Relaxed structures from a DFT study of the fcc Rh(111) / about 15 Å of melt-quenched TaN / fcc Rh(111) junction

They can include metastable forms and reference structures, such as a clean host or a free molecule. Learned potentials proposed many of the starting structures, and made any amorphous part.

One of the parted halves (N47Rh72Ta47), relaxed in r2SCAN with the first 24 atoms held:
166
Lattice="9.31 0 0 -4.655 8.0626 0 0 0 49" pbc="T T F"
Rh 3.103 0 6.5
Rh 7.758 0 6.5
Rh 0.776 1.344 6.5
Rh 5.431 1.344 6.5
Rh -1.552 2.688 6.5
Rh 3.103 2.688 6.5
Rh 0.776 4.031 6.5
Rh 5.431 4.031 6.5
Rh -1.552 5.375 6.5
Rh 3.103 5.375 6.5
Rh -3.879 6.719 6.5
Rh 0.776 6.719 6.5
Rh 1.552 0 8.694
Rh 6.207 0 8.694
Rh -0.776 1.344 8.694
Rh 3.879 1.344 8.694
Rh 1.552 2.688 8.694
Rh 6.207 2.688 8.694
Rh -0.776 4.031 8.694
Rh 3.879 4.031 8.694
Rh -3.103 5.375 8.694
Rh 1.552 5.375 8.694
Rh -0.776 6.719 8.694
Rh 3.879 6.719 8.694
Rh 9.302 0.008 10.847
Rh -0.003 2.696 10.845
Rh 2.331 1.347 10.858
Rh 6.979 1.339 10.854
Rh 4.655 2.686 10.855
Rh -2.327 4.039 10.852
Rh 2.33 4.043 10.868
Rh 0.001 5.385 10.862
Rh 4.657 5.378 10.863
Rh -2.326 6.73 10.852
Rh 2.325 6.714 10.886
Rh 0.005 8.052 10.867
Rh 5.418 1.316 13.04
Rh 0.763 1.351 13.035
Rh 3.104 2.692 13.048
Rh 7.757 2.67 13.017
Rh 0.794 4.05 13.04
Rh 5.431 4.007 13.038
Rh -1.557 5.416 13.034
Rh 5.401 6.737 13.026
Rh 3.111 0.002 13.059
Rh 7.739 0.007 13.071
Rh 3.109 5.364 13.121
Rh 0.804 6.699 13.14
Rh -0.819 4.014 15.13
Rh 6.276 2.576 15.238
Rh -3.073 5.409 15.204
Rh -3.087 8.047 15.231
Rh 3.912 1.303 15.282
Rh 1.482 2.642 15.258
Rh 3.933 3.961 15.343
Rh 3.868 6.742 15.288
Rh -0.746 1.344 15.425
Rh -0.729 6.737 15.415
Rh 1.599 5.271 15.57
Rh 1.552 8.032 15.568
Ta 6.51 4.047 17.25
Ta 2.778 2.48 17.448
Ta -0.029 3.305 17.42
Ta -2.647 6.988 17.417
N 4.482 3.627 17.451
Ta 3.914 5.592 17.585
Ta 7.842 0.494 17.707
Ta 0.719 6.056 17.74
Ta 4.683 0.539 17.777
N -1.272 5.273 17.914
N 4.825 7.377 18.149
N 2.649 0.61 18.269
N -0.543 1.955 18.782
N 6.259 1.276 18.894
N 2.455 6.587 18.901
N 0.733 4.379 19.135
N -0.304 7.114 19.437
Ta 4.929 2.897 19.496
N 2.867 2.816 19.584
N 6.733 3.959 19.734
N 4.42 5.096 19.667
Ta -0.965 5.158 20.049
Ta 0.952 2.452 20.149
Ta 4.29 7.121 20.15
Ta 2.471 4.839 20.257
Ta 3.151 0.786 20.401
Ta 1.298 7.807 20.519
N 1.141 0.261 20.578
Ta 7.418 2.076 20.571
N -0.418 3.461 21.345
Ta 5.524 4.829 21.409
N 1.075 5.808 21.585
N 7.881 0.166 21.722
N 4.526 0.249 21.863
N -1.923 5.635 21.93
N 2.088 1.96 21.952
N 3.359 4.375 22.234
Ta 5.101 2.206 22.322
Ta 0.72 0.559 22.568
Ta 1.392 3.763 22.653
Ta 2.916 6.317 22.768
Ta -0.321 6.538 22.992
Ta -1.481 3.784 23.167
N 5.736 4.062 23.41
N -0.223 2.167 23.511
N -2.393 7.91 23.741
Ta -3.239 6.081 24.027
Ta 7.592 0.82 24.109
N 4.247 1.835 24.12
N 4.294 7.32 24.087
N 1.288 7.39 24.078
N -1.262 5.546 24.612
N 2.014 3.385 24.734
Ta 4.077 3.825 24.724
Ta 2.618 1.251 25.146
Ta 0.997 5.313 25.14
Ta 0.146 2.593 25.506
Ta 5.336 0.724 25.591
N 6.915 2.266 25.66
N 5.435 5.319 25.829
Ta 3.693 6.444 25.857
Ta -1.988 4.265 26.221
N -1.226 7.994 26.424
N 4.197 2.687 26.455
N -0.042 4.354 26.837
N 1.666 1.999 27.001
N 2.039 5.778 26.963
Ta 7.827 0.96 27.165
Ta -0.113 6.556 27.448
Ta 2.748 3.801 27.502
N 4.498 7.415 27.528
N 5.816 0.418 27.591
N -1.983 5.919 27.82
Ta 1.929 0.013 27.973
Ta 5.467 2.583 27.991
Ta 5.356 5.496 28.16
Ta 0.231 2.738 28.396
Ta 2.591 6.802 28.664
N 0.669 6.278 29.427
N 0.881 1.088 29.505
N -1.373 7.943 29.464
N 2.504 3.469 29.586
N 6.196 4.196 29.585
N 7.392 0.423 29.803
N -0.586 3.871 29.796
N 3.987 5.888 29.76
N 4.947 2.024 29.882
Ta -1.667 5.757 30.097
Ta 5.202 0.045 30.46
Ta 2.62 1.581 30.521
Ta 7.126 2.505 30.539
Ta 4.413 4.016 30.625
Ta 1.124 4.614 30.723
Ta 4.575 7.733 30.686
Rh -3.269 6.077 32.266
Rh -0.958 7.418 32.34
Rh -0.974 4.813 32.445
Rh 1.421 0.702 32.613
Rh -0.893 2.031 32.566
Rh 1.364 6.183 32.632
Rh 6.082 0.793 32.656
Rh 3.719 2.139 32.676
Rh 1.376 3.347 32.733
Rh 6.013 3.436 32.671
Rh 3.651 4.809 32.783
Rh 3.671 7.466 32.862

One of the parted halves (N47Rh72Ta47), relaxed in r2SCAN with the first 24 atoms held:
166
Lattice="9.31 0 0 -4.655 8.0626 0 0 0 49" pbc="T T F"
Rh 3.103 0 6.5
Rh 7.758 0 6.5
Rh 0.776 1.344 6.5
Rh 5.431 1.344 6.5
Rh -1.552 2.688 6.5
Rh 3.103 2.688 6.5
Rh 0.776 4.031 6.5
Rh 5.431 4.031 6.5
Rh -1.552 5.375 6.5
Rh 3.103 5.375 6.5
Rh -3.879 6.719 6.5
Rh 0.776 6.719 6.5
Rh 1.552 0 8.694
Rh 6.207 0 8.694
Rh -0.776 1.344 8.694
Rh 3.879 1.344 8.694
Rh 1.552 2.688 8.694
Rh 6.207 2.688 8.694
Rh -0.776 4.031 8.694
Rh 3.879 4.031 8.694
Rh -3.103 5.375 8.694
Rh 1.552 5.375 8.694
Rh -0.776 6.719 8.694
Rh 3.879 6.719 8.694
Rh 2.337 4.027 10.833
Rh 4.662 0.006 10.874
Rh 9.302 0.003 10.871
Rh 2.323 1.331 10.856
Rh 6.981 1.339 10.876
Rh -0.005 2.683 10.858
Rh 4.664 2.677 10.863
Rh -2.315 4.039 10.874
Rh 0.001 5.372 10.869
Rh 4.679 5.375 10.855
Rh -2.33 6.722 10.863
Rh 2.331 6.713 10.863
Rh 3.094 2.673 13.014
Rh 0.773 4.014 13.013
Rh 3.159 5.377 12.988
Rh 0.754 6.728 13.038
Rh 3.136 0.024 13.08
Rh 0.771 1.342 13.062
Rh 5.439 1.344 13.14
Rh -1.54 2.671 13.058
Rh 5.457 4.025 13.053
Rh -1.568 5.395 13.084
Rh -3.891 6.743 13.061
Rh 3.078 8.039 13.094
Rh 3.859 4.037 15.124
Rh 1.607 5.352 15.08
Rh 1.552 0.011 15.241
Rh 8.554 1.234 15.325
Rh 1.485 2.738 15.287
Rh 6.257 2.744 15.305
Rh -0.747 4.093 15.313
Rh 3.789 1.399 15.404
Rh 6.101 5.417 15.375
Rh -0.862 6.722 15.353
Rh 1.515 8.017 15.394
Rh 3.796 6.683 15.605
N 3.635 2.527 17.282
Ta 0.714 5.481 17.27
Ta 5.406 1.422 17.428
Ta -0.401 2.494 17.376
Ta -2.197 4.877 17.484
Ta -4.034 7.607 17.557
N 6.97 2.648 17.725
Ta 3.821 4.557 17.656
N 1.115 7.499 17.743
N 0.999 1.332 18.388
N 5.513 4.346 18.627
N -2.583 6.643 18.643
N 2.037 5.14 18.765
Ta -0.699 7.262 18.841
Ta 2.851 7.21 18.904
Ta 2.831 2.002 18.977
N 4.655 1.297 19.522
Ta -0.072 4.353 19.897
N 7.265 0.863 20.019
Ta 6.442 2.931 19.966
Ta 5.396 5.877 20.103
Ta -0.135 1.523 20.162
N 1.578 2.872 20.489
Ta 2.884 4.531 20.537
N 0.215 6.475 20.54
N -1.968 4.609 20.843
N 3.439 6.454 20.76
N 4.798 4.045 20.95
Ta 5.484 0.343 21.201
N -3.342 7.021 21.745
Ta -1.41 6.311 21.802
N 6.074 2.201 22.035
N 3.672 0.363 22.212
N -0.11 1.35 22.266
Ta 3.934 7.544 22.431
Ta 1.207 3.017 22.494
Ta -1.543 3.209 22.664
N 2.786 4.344 22.676
Ta 4.734 3.655 22.912
N 1.971 7.515 23.127
Ta 1.896 0.365 23.2
N 0.079 4.227 23.874
Ta 4.872 0.198 23.975
Ta 1.689 5.572 24.045
N 6.107 4.498 24.078
N 4.446 2.232 24.314
N 4.902 7.411 24.308
N 7.658 2.112 24.475
N 1.434 1.862 24.65
Ta -1.444 5.566 24.579
N -1.569 7.743 24.921
Ta 2.946 8.059 25.162
N 2.96 4.578 25.3
Ta 6.129 2.738 25.634
Ta -0.102 3.047 25.599
Ta 2.974 2.675 25.677
Ta 4.74 5.652 25.652
N 5.815 0.686 25.92
Ta 1.275 0.067 26.035
N -0.182 5.079 26.339
Ta -0.02 7.122 26.472
N 8.641 1.054 26.585
N -2.695 6.221 26.634
Ta 1.916 5.215 26.953
N 4.248 2.39 27.184
N 1.382 3.152 27.256
Ta -1.827 4.535 27.501
N 4.025 5.504 27.63
N 6.659 2.67 27.862
Ta 3.63 7.43 27.883
N 3.755 0.096 28.005
N 1.635 7.037 28.006
N 1.055 0.435 28.094
Ta 5.543 1 28.225
Ta -0.336 2.128 28.378
Ta 4.848 3.869 28.398
Ta 2.601 1.877 28.502
Ta -2.34 7.026 28.736
N -0.868 3.716 29.557
N 8.138 0.638 29.689
N 3.014 3.711 29.744
N -3.651 6.488 30.243
N 2.666 0.687 30.257
N 5.517 0.835 30.315
N 5.626 3.684 30.31
Ta 1.092 3.919 30.518
Ta 7.134 2.192 30.833
Ta -2.054 5.017 30.766
N 0.604 5.914 30.781
Ta 0.714 0.386 30.886
Ta 2.211 7.326 30.885
Ta 4.099 2.294 31.018
Ta 4.25 5.222 30.985
Ta -0.61 7.54 31.232
Rh 1.347 2.496 32.586
Rh -0.992 3.793 32.749
Rh 1.317 5.238 32.674
Rh 8.299 1.152 32.831
Rh 3.654 6.583 32.97
Rh 5.946 2.457 33.102
Rh 3.64 3.82 33.061
Rh 5.935 5.133 33.069
Rh -3.321 7.855 33.121
Rh -1.12 6.385 33.219
Rh 1.321 7.875 33.182
Rh 3.647 1.139 33.253

One of the parted halves (Rh48), relaxed in r2SCAN with the first 24 atoms held:
48
Lattice="9.31 0 0 -4.655 8.0626 0 0 0 49" pbc="T T F"
Rh 3.378 0.973 39.709
Rh 8.033 0.973 39.709
Rh 1.05 2.317 39.709
Rh 5.705 2.317 39.709
Rh -1.277 3.661 39.709
Rh 3.378 3.661 39.709
Rh 1.05 5.004 39.709
Rh 5.705 5.004 39.709
Rh -1.277 6.348 39.709
Rh 3.378 6.348 39.709
Rh -3.605 7.692 39.709
Rh 1.05 7.692 39.709
Rh 1.826 0.973 41.903
Rh 6.481 0.973 41.903
Rh -0.501 2.317 41.903
Rh 4.154 2.317 41.903
Rh 1.826 3.661 41.903
Rh 6.481 3.661 41.903
Rh -0.501 5.004 41.903
Rh 4.154 5.004 41.903
Rh -2.829 6.348 41.903
Rh 1.826 6.348 41.903
Rh -0.501 7.692 41.903
Rh 4.154 7.692 41.903
Rh 1.827 0.973 35.398
Rh 6.482 0.973 35.398
Rh -0.5 2.317 35.397
Rh 4.155 2.317 35.397
Rh 1.827 3.661 35.397
Rh 6.482 3.661 35.398
Rh -0.5 5.005 35.398
Rh 4.155 5.005 35.397
Rh -2.828 6.348 35.398
Rh 1.827 6.349 35.398
Rh -0.5 7.692 35.398
Rh 4.155 7.692 35.397
Rh 0.274 0.973 37.56
Rh 4.929 0.973 37.56
Rh 2.602 2.317 37.56
Rh 7.257 2.317 37.56
Rh 0.274 3.661 37.56
Rh 4.929 3.661 37.56
Rh -2.053 5.004 37.56
Rh 2.602 5.004 37.56
Rh 0.274 6.348 37.56
Rh 4.929 6.348 37.56
Rh -2.053 7.692 37.56
Rh 2.602 7.692 37.56

One of the parted halves (Rh48, net moment 0.6 μB), relaxed in r2SCAN with the first 24 atoms held:
48
Lattice="9.31 0 0 -4.655 8.0626 0 0 0 49" pbc="T T F"
Rh 3.378 0.973 39.709
Rh 8.033 0.973 39.709
Rh 1.05 2.317 39.709
Rh 5.705 2.317 39.709
Rh -1.277 3.661 39.709
Rh 3.378 3.661 39.709
Rh 1.05 5.004 39.709
Rh 5.705 5.004 39.709
Rh -1.277 6.348 39.709
Rh 3.378 6.348 39.709
Rh -3.605 7.692 39.709
Rh 1.05 7.692 39.709
Rh 1.826 0.973 41.903
Rh 6.481 0.973 41.903
Rh -0.501 2.317 41.903
Rh 4.154 2.317 41.903
Rh 1.826 3.661 41.903
Rh 6.481 3.661 41.903
Rh -0.501 5.004 41.903
Rh 4.154 5.004 41.903
Rh -2.829 6.348 41.903
Rh 1.826 6.348 41.903
Rh -0.501 7.692 41.903
Rh 4.154 7.692 41.903
Rh 1.826 0.973 35.382
Rh 6.48 0.973 35.382
Rh -0.502 2.317 35.382
Rh 4.153 2.317 35.382
Rh 1.825 3.66 35.382
Rh 6.48 3.661 35.382
Rh -0.502 5.005 35.382
Rh 4.153 5.004 35.382
Rh -2.829 6.349 35.382
Rh 1.825 6.348 35.382
Rh -0.502 7.692 35.383
Rh 4.152 7.692 35.381
Rh 0.275 0.973 37.547
Rh 4.93 0.973 37.547
Rh 2.603 2.316 37.547
Rh 7.257 2.317 37.547
Rh 0.275 3.66 37.547
Rh 4.93 3.661 37.547
Rh -2.053 5.005 37.547
Rh 2.603 5.004 37.547
Rh 0.275 6.348 37.547
Rh 4.93 6.348 37.547
Rh -2.052 7.692 37.547
Rh 2.602 7.692 37.547
